Relaxed crystal structures

Ga2S3 (Cc), relaxed in PBE:
{"group": "Cc", "cell": {"a": 11.438, "b": 6.55, "c": 7.125, "beta": 121.1}, "sites": [["Ga", "4a", 0, 0.0647, 0], ["Ga", "4a", 0.1595, 0.4023, 0.4898], ["S", "4a", 0.0313, 0.411, 0.1063], ["S", "4a", 0.2006, 0.0919, 0.6373], ["S", "4a", 0.3628, 0.4141, 0.1166]]}

LiGaS2 (Pna21), relaxed in PBE:
{"group": "Pna2_1", "cell": {"a": 6.596, "b": 7.922, "c": 6.297}, "sites": [["Li", "4a", 0.0864, 0.6226, 0.005], ["Ga", "4a", 0.0734, 0.126, 0.0082], ["S", "4a", 0.0671, 0.1173, 0.3753], ["S", "4a", 0.094, 0.6353, 0.3933]]}

BaGa2SiS6 (P1), relaxed in PBE:
{"group": "P1", "cell": {"a": 6.218, "b": 6.305, "c": 6.503, "alpha": 99.02, "beta": 104.72, "gamma": 97.79}, "sites": [["Ba", "1a", 0, 0, 0], ["Si", "1a", 0.6313, 0.176, 0.4321], ["Ga", "1a", 0.4724, 0.6052, 0.165], ["Ga", "1a", 0.2146, 0.4666, 0.5721], ["S", "1a", 0.5748, 0.2633, 0.1201], ["S", "1a", 0.1318, 0.5522, 0.2357], ["S", "1a", 0.3245, 0.1292, 0.5228], ["S", "1a", 0.8905, 0.3928, 0.6892], ["S", "1a", 0.7582, 0.8746, 0.4083], ["S", "1a", 0.4297, 0.7375, 0.8525]]}

GaSCl (Pmn21), relaxed in PBE:
{"group": "Pmn2_1", "cell": {"a": 3.712, "b": 8.468, "c": 5.379}, "sites": [["Ga", "2a", 0, 0.1126, 0], ["S", "2a", 0.5, 0.1192, 0.2654], ["Cl", "2a", 0, 0.3267, 0.7845]]}

GaSCl (Pca21), relaxed in PBE:
{"group": "Pca2_1", "cell": {"a": 6.525, "b": 8.742, "c": 6.12}, "sites": [["Ga", "4a", 0.0832, 0.1107, 0], ["S", "4a", 0.0757, 0.1133, 0.3834], ["Cl", "4a", 0.9483, 0.3215, 0.8888]]}

Ga2AlS3Cl3 (Pc), relaxed in PBE:
{"group": "Pc", "cell": {"a": 9.383, "b": 8.697, "c": 6.527, "beta": 103.08}, "sites": [["Ga", "2a", 0, 0.1113, 0], ["S", "2a", 0.2563, 0.1055, 0.0849], ["Cl", "2a", 0.9291, 0.3243, 0.1118], ["Al", "2a", 0.3318, 0.1151, 0.7727], ["S", "2a", 0.5846, 0.1146, 0.8709], ["Cl", "2a", 0.2597, 0.3238, 0.6233], ["Ga", "2a", 0.6637, 0.1107, 0.5559], ["S", "2a", 0.9202, 0.1128, 0.6339], ["Cl", "2a", 0.5932, 0.3205, 0.3888]]}

Ga2AlS3Cl3 (P1), relaxed in PBE:
{"group": "P1", "cell": {"a": 9.381, "b": 8.709, "c": 6.524, "alpha": 89.77, "beta": 102.93, "gamma": 90}, "sites": [["Al", "1a", 0.001, 0.115, 0.002], ["S", "1a", 0.2544, 0.11, 0.0884], ["Cl", "1a", 0.93, 0.3249, 0.1014], ["Ga", "1a", 0.3337, 0.1071, 0.7737], ["S", "1a", 0.5892, 0.1087, 0.8741], ["Cl", "1a", 0.2589, 0.3174, 0.6111], ["Ga", "1a", 0.6679, 0.1079, 0.5582], ["S", "1a", 0.9241, 0.1065, 0.6409], ["Cl", "1a", 0.5988, 0.3185, 0.3925], ["Ga", "1a", 1.0026, 0.8838, 0.5037], ["S", "1a", 0.2585, 0.8811, 0.5917], ["Cl", "1a", 0.9269, 0.6699, 0.6062], ["Ga", "1a", 0.3335, 0.8856, 0.2736], ["S", "1a", 0.5896, 0.8847, 0.3693], ["Cl", "1a", 0.2597, 0.6741, 0.1158], ["Al", "1a", 0.6687, 0.8863, 0.0582], ["S", "1a", 0.9216, 0.8953, 0.1381], ["Cl", "1a", 0.6007, 0.6812, 0.898]]}

GaSCl (Pmn21), relaxed in PBE:
{"group": "Pmn2_1", "cell": {"a": 3.672, "b": 8.067, "c": 6.079}, "sites": [["Ga", "2a", 0, 0.0766, 0], ["S", "2a", 0, 0.082, 0.3878], ["Cl", "2a", 0, 0.3313, 0.8979]]}

Ga2AlS3Cl3 (Pmn21), relaxed in PBE:
{"group": "Pmn2_1", "cell": {"a": 11.114, "b": 8.512, "c": 5.367}, "sites": [["Al", "2a", 0, 0.1141, 0], ["Ga", "4b", 0.3337, 0.1135, 0.0021], ["S", "2a", 0.5, 0.1147, 0.2696], ["S", "4b", 0.1648, 0.1154, 0.2628], ["Cl", "2a", 0, 0.3225, 0.7908], ["Cl", "4b", 0.3334, 0.328, 0.7906]]}

GaSCl (P-421m), relaxed in PBE:
{"group": "P-42_1m", "cell": {"a": 6.463, "c": 8.626}, "sites": [["Ga", "4e", 0.1744, 0.6744, 0.1071], ["S", "4e", 0.3089, 0.8089, 0.8809], ["Cl", "4e", 0.2936, 0.7936, 0.3218]]}

GaSCl (I41md), relaxed in PBE:
{"group": "I4_1md", "cell": {"a": 8.94, "c": 7.763}, "sites": [["Ga", "8b", 0, 0.1774, 0], ["S", "8b", 0, 0.3043, 0.2648], ["Cl", "8b", 0, 0.3043, 0.7653]]}

GaSBr (Pca21), relaxed in PBE:
{"group": "Pca2_1", "cell": {"a": 6.585, "b": 9.312, "c": 6.143}, "sites": [["Ga", "4a", 0.0845, 0.1069, 0], ["S", "4a", 0.0769, 0.1016, 0.3827], ["Br", "4a", 0.9576, 0.3252, 0.8901]]}
